Relaxed point defects in CuTlLiInS4 (I-4)

Each is one defect in a periodic cell, named by the atoms that it adds and removes. Nearby atoms may have rearranged, and its site needn't be the most stable one. Unless it was free, the lattice is the bulk crystal's, which may come from another functional.

One Cu vacancy (Cu7In8Li8S32Tl8), relaxed in r2SCAN:
63
Lattice="-11.3237 0 0 0 -11.3237 0 16.9855 16.9855 11.2124" pbc="T T T"
Tl -8.542 -8.528 0.044
Cu -5.662 -5.662 0
Tl -2.782 -2.796 0.044
Cu -5.662 0 0.008
S -6.946 -6.986 1.376
S -1.282 -6.991 1.38
S -4.378 -4.338 1.376
S 1.282 -4.333 1.38
S -6.939 -1.333 1.393
S -1.276 -1.304 1.388
S -4.385 1.333 1.393
S 1.276 1.304 1.388
In -2.831 -5.664 2.789
In 2.831 -5.66 2.789
Li -5.667 -2.845 2.799
Li -0.023 -2.808 2.783
In -2.828 -0.037 2.778
In 2.828 0.037 2.778
Li -5.656 2.845 2.799
Li 0.023 2.808 2.783
S -1.512 -4.111 4.219
S 4.149 -4.116 4.227
S -4.168 -1.561 4.222
S 1.524 -1.546 4.206
S -1.524 1.546 4.206
S 4.168 1.561 4.222
S -4.149 4.116 4.227
S 1.512 4.111 4.219
Cu 2.829 -2.825 5.605
Tl 0 0 5.58
Tl 5.662 0 5.606
Cu -2.829 2.825 5.605
Cu 2.837 2.833 5.607
Tl 0 5.662 5.606
Tl 5.662 5.662 5.632
Cu 8.487 8.49 5.607
S 1.546 1.513 6.986
S 7.223 1.494 6.99
S 4.116 4.138 7.006
S 9.773 4.15 6.994
S 1.551 7.174 6.994
S 7.208 7.186 7.006
S 4.1 9.83 6.99
S 9.778 9.811 6.986
In 5.698 2.834 8.435
In 11.326 2.831 8.423
Li 8.47 5.639 8.43
Li 2.854 5.684 8.43
In 5.625 8.489 8.435
In 11.322 8.493 8.423
Li 2.817 11.329 8.414
Li 8.506 11.318 8.414
S 6.966 4.386 9.825
S 12.653 4.379 9.832
S 4.358 6.938 9.825
S 9.995 6.944 9.832
S 6.995 10.047 9.82
S 12.648 10.04 9.836
S 4.329 12.601 9.82
S 10 12.607 9.836
Tl 14.19 8.443 11.168
Cu 5.662 11.324 11.204
Tl 8.457 14.204 11.168
